Relaxed structures from a DFT study of interstitial Ta in Si (Fd-3m)

They can include metastable forms and reference structures, such as a clean host or a free molecule. Learned potentials proposed many of the starting structures, and made any amorphous part.

A periodic cell (Si216Ta, charge +1, net moment 2 μB), relaxed in HSE06:
217
Lattice="16.3327 0 0 0 0 16.3327 0 -16.3327 0" pbc="T T T"
Si 6.122 -15.653 0.68
Si 0.675 -15.646 0.687
Si 11.518 -15.601 0.732
Si 3.403 -12.929 0.682
Si 8.836 -12.919 0.664
Si 14.311 -12.913 0.701
Si 0.687 -10.203 0.682
Si 6.126 -10.209 0.678
Si 11.57 -10.205 0.68
Si 3.41 -7.494 0.679
Si 8.846 -7.487 0.682
Si 14.291 -7.488 0.68
Si 0.706 -4.79 0.661
Si 6.12 -4.77 0.682
Si 11.562 -4.758 0.687
Si 8.83 -2.061 0.701
Si 3.404 -2.042 0.68
Si 14.35 -2.1 0.801
Si 4.764 -14.291 2.042
Si 15.66 -14.283 2.05
Si 2.044 -11.567 2.042
Si 7.484 -11.567 2.044
Si 12.934 -11.557 2.046
Si 4.768 -8.851 2.042
Si 10.208 -8.847 2.042
Si 15.654 -8.846 2.042
Si 2.055 -6.138 2.044
Si 7.484 -6.127 2.042
Si 12.927 -6.129 2.038
Si 4.763 -3.405 2.042
Si 10.2 -3.41 2.05
Si 2.046 -0.677 2.038
Si 7.474 -0.685 2.046
Si 10.17 -14.253 2.08
Si 15.719 -3.47 2.091
Si 12.95 -0.7 2.131
Si 3.403 -15.65 3.404
Si 8.836 -15.669 3.414
Si 14.311 -15.632 3.42
Si 0.687 -12.925 3.408
Si 6.124 -12.931 3.402
Si 11.586 -12.919 3.414
Si 3.405 -10.208 3.403
Si 8.847 -10.207 3.402
Si 14.295 -10.201 3.408
Si 0.683 -7.489 3.402
Si 6.125 -7.488 3.403
Si 11.567 -7.487 3.404
Si 3.405 -4.766 3.402
Si 8.841 -4.77 3.408
Si 14.277 -4.78 3.417
Si 11.549 -2.061 3.42
Si 0.697 -2.028 3.417
Si 6.118 -2.045 3.408
Si 2.044 -14.291 4.766
Si 7.484 -14.289 4.766
Si 12.934 -14.287 4.775
Si 4.765 -11.569 4.764
Si 10.206 -11.567 4.766
Si 15.653 -11.567 4.766
Si 2.044 -8.848 4.764
Si 7.486 -8.848 4.764
Si 12.93 -8.844 4.766
Si 4.765 -6.127 4.764
Si 10.207 -6.127 4.766
Si 15.656 -6.132 4.769
Si 2.049 -3.407 4.769
Si 7.484 -3.404 4.766
Si 12.927 -3.406 4.773
Si 4.761 -0.681 4.766
Si 10.204 -0.685 4.775
Si 15.656 -0.677 4.773
Si 0.687 -15.651 6.13
Si 6.126 -15.654 6.124
Si 11.57 -15.653 6.127
Si 3.405 -12.93 6.125
Si 8.847 -12.931 6.125
Si 14.295 -12.925 6.132
Si 0.683 -10.208 6.125
Si 6.125 -10.209 6.124
Si 11.571 -10.209 6.124
Si 3.404 -7.487 6.124
Si 8.847 -7.488 6.125
Si 14.291 -7.488 6.129
Si 0.682 -4.765 6.125
Si 6.125 -4.766 6.125
Si 11.568 -4.77 6.13
Si 3.405 -2.042 6.129
Si 8.842 -2.045 6.132
Si 14.292 -2.042 6.126
Si 4.768 -14.29 7.482
Si 10.208 -14.291 7.486
Si 15.654 -14.291 7.487
Si 2.044 -11.569 7.485
Si 7.486 -11.569 7.485
Si 12.93 -11.567 7.489
Si 10.207 -8.851 7.482
Si 4.765 -8.848 7.485
Si 15.655 -8.848 7.485
Si 2.043 -6.127 7.485
Si 7.486 -6.127 7.485
Si 12.931 -6.127 7.488
Si 4.764 -3.406 7.485
Si 10.208 -3.405 7.487
Si 15.654 -3.405 7.483
Si 2.044 -0.682 7.488
Si 7.484 -0.681 7.489
Si 12.931 -0.681 7.486
Si 3.41 -15.654 8.839
Si 8.846 -15.65 8.846
Si 14.291 -15.653 8.845
Si 0.683 -12.93 8.844
Si 6.125 -12.93 8.845
Si 11.567 -12.929 8.846
Si 3.404 -10.208 8.846
Si 8.847 -10.208 8.845
Si 14.291 -10.204 8.845
Si 0.682 -7.487 8.846
Si 6.125 -7.487 8.846
Si 11.571 -7.494 8.839
Si 3.404 -4.765 8.846
Si 8.847 -4.766 8.844
Si 14.295 -4.766 8.845
Si 0.683 -2.046 8.845
Si 6.121 -2.042 8.845
Si 11.569 -2.042 8.845
Si 2.055 -14.289 10.195
Si 7.484 -14.291 10.206
Si 12.927 -14.295 10.204
Si 4.765 -11.569 10.206
Si 10.208 -11.567 10.206
Si 15.656 -11.564 10.2
Si 2.044 -8.847 10.206
Si 7.486 -8.848 10.206
Si 12.931 -8.845 10.206
Si 4.764 -6.127 10.206
Si 10.206 -6.138 10.195
Si 15.654 -6.127 10.206
Si 2.044 -3.405 10.206
Si 7.48 -3.407 10.2
Si 12.935 -3.401 10.2
Si 4.762 -0.682 10.206
Si 10.212 -0.677 10.204
Si 15.651 -0.685 10.2
Si 0.706 -15.672 11.543
Si 11.589 -4.79 11.543
Si 6.12 -15.651 11.563
Si 11.562 -15.646 11.574
Si 3.405 -12.93 11.567
Si 8.841 -12.925 11.563
Si 14.277 -12.915 11.553
Si 0.682 -10.208 11.567
Si 6.125 -10.208 11.567
Si 11.568 -10.203 11.563
Si 3.404 -7.487 11.567
Si 8.847 -7.489 11.567
Si 14.295 -7.488 11.567
Si 0.686 -4.769 11.564
Si 6.125 -4.765 11.567
Si 14.302 -2.052 11.569
Si 3.405 -2.046 11.567
Si 8.832 -2.028 11.553
Si 4.763 -14.291 12.928
Si 10.2 -14.283 12.922
Si 15.719 -14.242 12.863
Si 2.049 -11.564 12.926
Si 7.484 -11.567 12.929
Si 12.927 -11.559 12.927
Si 4.764 -8.848 12.927
Si 10.208 -8.846 12.928
Si 15.654 -8.849 12.928
Si 2.044 -6.127 12.928
Si 7.48 -6.132 12.926
Si 12.935 -6.132 12.932
Si 10.159 -3.47 12.863
Si 4.766 -3.405 12.928
Si 15.659 -3.409 12.923
Si 2.049 -0.685 12.932
Si 7.476 -0.677 12.927
Si 12.936 -0.686 12.908
Si 14.349 -15.532 14.233
Si 11.449 -2.1 14.233
Si 3.404 -15.653 14.291
Si 8.83 -15.632 14.272
Si 0.697 -12.916 14.305
Si 6.118 -12.925 14.288
Si 11.549 -12.913 14.272
Si 3.405 -10.204 14.291
Si 8.842 -10.201 14.288
Si 14.292 -10.207 14.291
Si 0.683 -7.488 14.287
Si 6.121 -7.488 14.291
Si 11.569 -7.488 14.291
Si 3.405 -4.766 14.287
Si 8.832 -4.78 14.305
Si 14.302 -4.764 14.281
Si 0.681 -2.052 14.281
Si 6.123 -2.042 14.291
Si 7.474 -14.287 15.648
Si 12.95 -14.202 15.633
Si 10.204 -11.557 15.648
Si 15.651 -6.133 15.648
Si 2.049 -3.401 15.648
Si 12.936 -3.425 15.647
Si 10.119 -0.7 15.633
Si 15.674 -0.686 15.647
Si 2.046 -14.295 15.655
Si 4.761 -11.567 15.652
Si 15.656 -11.559 15.655
Si 2.044 -8.845 15.651
Si 7.484 -8.844 15.652
Si 12.931 -8.847 15.651
Si 4.762 -6.127 15.651
Si 10.212 -6.129 15.655
Si 7.476 -3.406 15.655
Si 4.764 -0.681 15.651
Ta 12.927 -0.677 15.655

A periodic cell (Si216Ta, net moment 1 μB), relaxed in HSE06:
217
Lattice="16.3327 0 0 0 0 16.3327 0 -16.3327 0" pbc="T T T"
Si 6.125 -15.653 0.678
Si 0.671 -15.65 0.685
Si 11.492 -15.575 0.692
Si 3.404 -12.931 0.683
Si 8.844 -12.927 0.668
Si 14.305 -12.918 0.693
Si 0.685 -10.202 0.681
Si 6.128 -10.211 0.679
Si 11.57 -10.208 0.678
Si 3.411 -7.494 0.68
Si 8.848 -7.487 0.683
Si 14.291 -7.484 0.679
Si 0.703 -4.785 0.667
Si 6.119 -4.768 0.682
Si 11.567 -4.753 0.685
Si 8.835 -2.055 0.693
Si 3.401 -2.041 0.679
Si 14.386 -2.136 0.774
Si 4.766 -14.292 2.042
Si 15.655 -14.286 2.043
Si 2.042 -11.568 2.041
Si 7.488 -11.571 2.041
Si 12.937 -11.56 2.043
Si 4.769 -8.852 2.043
Si 10.209 -8.849 2.042
Si 15.653 -8.844 2.042
Si 2.054 -6.137 2.043
Si 7.485 -6.125 2.041
Si 12.925 -6.126 2.038
Si 4.761 -3.403 2.042
Si 10.203 -3.405 2.043
Si 2.043 -0.675 2.038
Si 7.477 -0.687 2.043
Si 10.178 -14.261 2.089
Si 15.719 -3.47 2.108
Si 12.957 -0.707 2.055
Si 3.403 -15.652 3.403
Si 8.834 -15.67 3.416
Si 14.297 -15.65 3.392
Si 0.682 -12.928 3.403
Si 6.126 -12.932 3.402
Si 11.587 -12.917 3.416
Si 3.404 -10.21 3.403
Si 8.849 -10.209 3.402
Si 14.293 -10.202 3.406
Si 0.682 -7.488 3.403
Si 6.127 -7.487 3.403
Si 11.569 -7.486 3.403
Si 3.405 -4.765 3.403
Si 8.845 -4.765 3.403
Si 14.279 -4.785 3.424
Si 0.702 -2.029 3.424
Si 6.119 -2.043 3.406
Si 11.567 -2.047 3.392
Si 2.042 -14.291 4.763
Si 7.482 -14.292 4.768
Si 12.939 -14.296 4.765
Si 4.765 -11.57 4.764
Si 10.209 -11.565 4.768
Si 15.653 -11.568 4.764
Si 2.043 -8.849 4.764
Si 7.487 -8.848 4.764
Si 12.931 -8.844 4.765
Si 4.766 -6.126 4.764
Si 10.208 -6.125 4.763
Si 15.655 -6.137 4.775
Si 2.054 -3.405 4.775
Si 7.485 -3.403 4.764
Si 12.925 -3.4 4.764
Si 4.761 -0.681 4.765
Si 10.213 -0.689 4.765
Si 15.649 -0.675 4.764
Si 0.682 -15.652 6.124
Si 6.121 -15.654 6.125
Si 11.571 -15.654 6.122
Si 3.403 -12.931 6.124
Si 8.848 -12.931 6.124
Si 14.294 -12.931 6.125
Si 0.682 -10.21 6.125
Si 6.126 -10.209 6.124
Si 11.571 -10.204 6.125
Si 3.404 -7.487 6.125
Si 8.848 -7.486 6.124
Si 14.292 -7.494 6.132
Si 0.682 -4.765 6.126
Si 6.127 -4.765 6.125
Si 11.569 -4.765 6.124
Si 3.411 -2.042 6.132
Si 8.848 -2.044 6.125
Si 14.291 -2.041 6.122
Si 4.764 -14.291 7.485
Si 10.209 -14.292 7.483
Si 15.653 -14.292 7.487
Si 2.042 -11.57 7.486
Si 7.486 -11.569 7.485
Si 12.932 -11.567 7.482
Si 15.655 -8.852 7.49
Si 4.765 -8.848 7.486
Si 10.208 -8.846 7.485
Si 2.043 -6.126 7.487
Si 7.487 -6.125 7.486
Si 12.931 -6.127 7.482
Si 4.769 -3.405 7.49
Si 10.209 -3.404 7.487
Si 15.653 -3.403 7.482
Si 2.044 -0.681 7.482
Si 7.484 -0.682 7.482
Si 12.931 -0.681 7.484
Si 3.404 -15.654 8.842
Si 8.842 -15.652 8.839
Si 14.29 -15.653 8.846
Si 0.681 -12.932 8.847
Si 6.124 -12.93 8.845
Si 11.569 -12.925 8.839
Si 3.403 -10.209 8.847
Si 8.847 -10.207 8.845
Si 14.291 -10.211 8.849
Si 0.682 -7.487 8.848
Si 6.126 -7.486 8.847
Si 11.571 -7.487 8.842
Si 3.404 -4.764 8.848
Si 8.849 -4.764 8.847
Si 14.293 -4.768 8.84
Si 0.685 -2.043 8.84
Si 6.128 -2.041 8.849
Si 11.57 -2.04 8.846
Si 2.047 -14.292 10.203
Si 7.483 -14.291 10.204
Si 12.924 -14.288 10.2
Si 4.764 -11.569 10.207
Si 10.208 -11.566 10.204
Si 15.653 -11.571 10.209
Si 2.042 -8.848 10.208
Si 7.486 -8.847 10.207
Si 12.932 -8.844 10.205
Si 4.765 -6.125 10.208
Si 10.209 -6.13 10.203
Si 15.653 -6.125 10.206
Si 2.042 -3.403 10.206
Si 7.488 -3.403 10.209
Si 12.937 -3.405 10.198
Si 4.761 -0.682 10.205
Si 10.205 -0.674 10.2
Si 15.655 -0.687 10.198
Si 0.695 -15.67 11.555
Si 6.118 -15.652 11.563
Si 11.551 -15.634 11.555
Si 3.403 -12.931 11.569
Si 8.841 -12.924 11.562
Si 14.279 -12.927 11.565
Si 0.681 -10.209 11.57
Si 6.124 -10.207 11.568
Si 11.569 -10.201 11.563
Si 3.403 -7.486 11.569
Si 8.848 -7.486 11.569
Si 14.294 -7.487 11.569
Si 0.682 -4.765 11.566
Si 6.126 -4.764 11.57
Si 11.587 -4.778 11.556
Si 14.305 -2.055 11.556
Si 3.404 -2.044 11.569
Si 8.844 -2.029 11.565
Si 12.927 -0.678 12.845
Si 4.762 -14.292 12.93
Si 10.198 -14.281 12.919
Si 15.701 -14.261 12.899
Si 2.047 -11.565 12.93
Si 7.483 -11.566 12.929
Si 12.924 -11.562 12.926
Si 4.764 -8.846 12.929
Si 10.209 -8.845 12.93
Si 15.653 -8.849 12.93
Si 2.042 -6.125 12.929
Si 7.482 -6.13 12.93
Si 12.939 -6.127 12.934
Si 10.178 -3.451 12.899
Si 4.766 -3.404 12.93
Si 15.655 -3.405 12.924
Si 2.044 -0.689 12.934
Si 7.479 -0.674 12.926
Si 14.304 -15.574 14.213
Si 11.492 -2.055 14.213
Si 3.401 -15.654 14.292
Si 8.834 -15.634 14.272
Si 0.695 -12.917 14.309
Si 6.118 -12.925 14.29
Si 11.551 -12.917 14.272
Si 3.404 -10.204 14.292
Si 8.842 -10.201 14.29
Si 14.29 -10.208 14.291
Si 0.682 -7.486 14.29
Si 6.121 -7.487 14.292
Si 11.571 -7.484 14.292
Si 3.403 -4.765 14.29
Si 8.834 -4.778 14.309
Si 14.297 -4.754 14.288
Si 0.671 -2.047 14.288
Si 6.125 -2.04 14.291
Si 7.479 -14.288 15.645
Si 12.928 -14.207 15.648
Si 10.205 -11.562 15.645
Si 15.649 -6.126 15.646
Si 2.043 -3.4 15.646
Si 10.124 -0.678 15.649
Ta 12.928 -0.678 15.649
Si 2.044 -14.296 15.66
Si 4.761 -11.567 15.653
Si 15.655 -11.56 15.658
Si 2.044 -8.844 15.652
Si 7.484 -8.844 15.653
Si 12.931 -8.846 15.652
Si 4.761 -6.127 15.652
Si 10.213 -6.127 15.66
Si 7.477 -3.405 15.658
Si 12.957 -3.416 15.678
Si 4.763 -0.681 15.652
Si 15.666 -0.707 15.678

A periodic cell (Si216Ta, charge -1), relaxed in HSE06:
217
Lattice="16.3327 0 0 0 0 16.3327 0 -16.3327 0" pbc="T T T"
Si 6.129 -15.654 0.678
Si 0.675 -15.646 0.686
Si 11.511 -15.594 0.737
Si 3.406 -12.928 0.68
Si 8.838 -12.921 0.664
Si 14.297 -12.935 0.685
Si 0.682 -10.204 0.68
Si 6.123 -10.206 0.678
Si 11.57 -10.212 0.678
Si 3.404 -7.488 0.678
Si 8.845 -7.489 0.68
Si 14.289 -7.482 0.678
Si 0.689 -4.772 0.664
Si 6.121 -4.765 0.68
Si 11.562 -4.759 0.686
Si 14.349 -2.099 0.738
Si 3.398 -2.04 0.678
Si 8.851 -2.047 0.686
Si 4.767 -14.292 2.04
Si 15.655 -14.288 2.043
Si 2.041 -11.569 2.041
Si 7.483 -11.567 2.038
Si 12.939 -11.567 2.039
Si 10.209 -8.85 2.039
Si 4.763 -8.847 2.041
Si 15.651 -8.843 2.04
Si 2.044 -6.127 2.038
Si 7.485 -6.125 2.041
Si 12.92 -6.126 2.039
Si 4.76 -3.401 2.04
Si 10.205 -3.405 2.043
Si 2.043 -0.671 2.039
Si 7.484 -0.69 2.039
Si 10.175 -14.258 2.074
Si 15.685 -3.435 2.074
Si 12.93 -0.681 2.085
Si 3.406 -15.652 3.403
Si 8.838 -15.668 3.411
Si 14.297 -15.646 3.397
Si 0.68 -12.93 3.401
Si 6.126 -12.931 3.4
Si 11.584 -12.921 3.41
Si 3.402 -10.208 3.401
Si 8.848 -10.209 3.4
Si 14.291 -10.204 3.403
Si 0.679 -7.484 3.4
Si 6.125 -7.485 3.401
Si 11.568 -7.489 3.403
Si 3.401 -4.762 3.4
Si 8.847 -4.763 3.401
Si 14.275 -4.772 3.41
Si 0.689 -2.026 3.411
Si 6.121 -2.042 3.403
Si 11.562 -2.048 3.397
Si 2.041 -14.291 4.763
Si 7.483 -14.293 4.765
Si 12.939 -14.293 4.765
Si 4.764 -11.57 4.762
Si 10.21 -11.567 4.765
Si 15.652 -11.569 4.763
Si 2.04 -8.846 4.762
Si 7.486 -8.847 4.762
Si 12.93 -8.847 4.764
Si 4.763 -6.124 4.762
Si 10.208 -6.125 4.763
Si 15.649 -6.127 4.765
Si 2.044 -3.4 4.765
Si 7.485 -3.402 4.763
Si 12.92 -3.401 4.764
Si 4.763 -0.68 4.764
Si 10.209 -0.69 4.765
Si 15.65 -0.671 4.764
Si 0.682 -15.652 6.127
Si 6.122 -15.654 6.126
Si 11.57 -15.654 6.12
Si 3.402 -12.931 6.124
Si 8.848 -12.931 6.123
Si 14.291 -12.928 6.127
Si 0.679 -10.208 6.124
Si 6.125 -10.208 6.123
Si 11.57 -10.206 6.126
Si 3.402 -7.485 6.123
Si 8.847 -7.485 6.124
Si 14.289 -7.488 6.126
Si 0.679 -4.762 6.123
Si 6.125 -4.763 6.124
Si 11.568 -4.765 6.127
Si 3.404 -2.04 6.126
Si 8.845 -2.042 6.127
Si 14.289 -2.04 6.12
Si 4.763 -14.291 7.485
Si 10.209 -14.292 7.482
Si 15.651 -14.292 7.488
Si 2.04 -11.57 7.485
Si 7.486 -11.57 7.485
Si 12.93 -11.567 7.485
Si 4.763 -8.847 7.485
Si 10.207 -8.847 7.485
Si 15.652 -8.847 7.485
Si 2.04 -6.124 7.485
Si 7.486 -6.124 7.485
Si 12.93 -6.126 7.485
Si 4.763 -3.403 7.485
Si 10.209 -3.401 7.488
Si 15.651 -3.401 7.482
Si 2.043 -0.68 7.485
Si 7.484 -0.68 7.485
Si 12.93 -0.68 7.485
Si 3.404 -15.653 8.844
Si 8.845 -15.652 8.842
Si 0.679 -12.931 8.847
Si 6.125 -12.931 8.846
Si 11.568 -12.928 8.843
Si 3.402 -10.208 8.847
Si 8.847 -10.208 8.846
Si 14.289 -10.206 8.844
Si 0.679 -7.485 8.846
Si 6.125 -7.485 8.847
Si 11.57 -7.487 8.844
Si 3.402 -4.763 8.846
Si 8.848 -4.762 8.847
Si 14.291 -4.765 8.842
Si 0.682 -2.042 8.843
Si 6.123 -2.04 8.844
Si 14.289 -15.654 8.85
Si 11.57 -2.04 8.85
Si 2.043 -14.293 10.205
Si 7.485 -14.291 10.207
Si 12.92 -14.293 10.205
Si 4.763 -11.57 10.208
Si 10.208 -11.569 10.207
Si 15.649 -11.567 10.205
Si 2.04 -8.847 10.208
Si 7.486 -8.846 10.208
Si 12.93 -8.847 10.205
Si 4.764 -6.124 10.208
Si 10.21 -6.127 10.205
Si 15.652 -6.125 10.207
Si 2.041 -3.402 10.207
Si 7.483 -3.4 10.205
Si 12.939 -3.401 10.205
Si 4.763 -0.68 10.205
Si 10.209 -0.671 10.205
Si 15.65 -0.69 10.205
Si 0.689 -15.668 11.56
Si 6.121 -15.652 11.567
Si 11.562 -15.646 11.573
Si 3.401 -12.931 11.57
Si 8.847 -12.93 11.568
Si 14.275 -12.921 11.559
Si 0.679 -10.209 11.57
Si 6.125 -10.208 11.569
Si 11.568 -10.204 11.567
Si 3.402 -7.485 11.569
Si 8.848 -7.484 11.57
Si 14.291 -7.489 11.567
Si 0.68 -4.763 11.568
Si 6.126 -4.762 11.57
Si 11.584 -4.772 11.559
Si 3.406 -2.042 11.567
Si 8.838 -2.026 11.559
Si 14.297 -2.048 11.573
Si 4.76 -14.292 12.93
Si 10.205 -14.288 12.926
Si 15.685 -14.258 12.897
Si 2.044 -11.566 12.931
Si 7.485 -11.569 12.929
Si 12.92 -11.567 12.931
Si 15.651 -8.85 12.93
Si 4.763 -8.847 12.929
Si 10.209 -8.843 12.93
Si 2.041 -6.125 12.929
Si 7.483 -6.127 12.931
Si 12.939 -6.126 12.931
Si 4.767 -3.401 12.93
Si 10.175 -3.435 12.896
Si 15.655 -3.406 12.926
Si 2.043 -0.69 12.931
Si 7.484 -0.671 12.931
Si 12.93 -0.68 12.885
Si 14.349 -15.594 14.232
Si 11.511 -2.099 14.233
Si 3.398 -15.654 14.292
Si 8.851 -15.646 14.284
Si 0.689 -12.921 14.306
Si 6.121 -12.928 14.29
Si 11.562 -12.934 14.284
Si 3.404 -10.206 14.292
Si 8.845 -10.204 14.29
Si 14.289 -10.212 14.292
Si 0.682 -7.489 14.29
Si 6.123 -7.487 14.292
Si 11.57 -7.482 14.292
Si 3.406 -4.765 14.29
Si 8.838 -4.772 14.306
Si 14.297 -4.759 14.284
Si 0.676 -2.048 14.284
Si 6.129 -2.04 14.292
Si 7.484 -14.293 15.642
Si 10.209 -11.567 15.642
Si 15.65 -6.126 15.642
Si 2.043 -3.401 15.642
Si 2.043 -14.293 15.661
Si 12.929 -14.247 15.651
Si 4.763 -11.567 15.651
Si 15.65 -11.567 15.661
Si 2.043 -8.847 15.651
Si 7.484 -8.847 15.651
Si 12.93 -8.847 15.651
Si 4.763 -6.126 15.651
Si 10.209 -6.126 15.661
Si 7.484 -3.4 15.661
Si 12.93 -3.446 15.652
Si 4.763 -0.68 15.651
Si 10.164 -0.68 15.651
Ta 12.93 -0.68 15.651
Si 15.696 -0.681 15.651
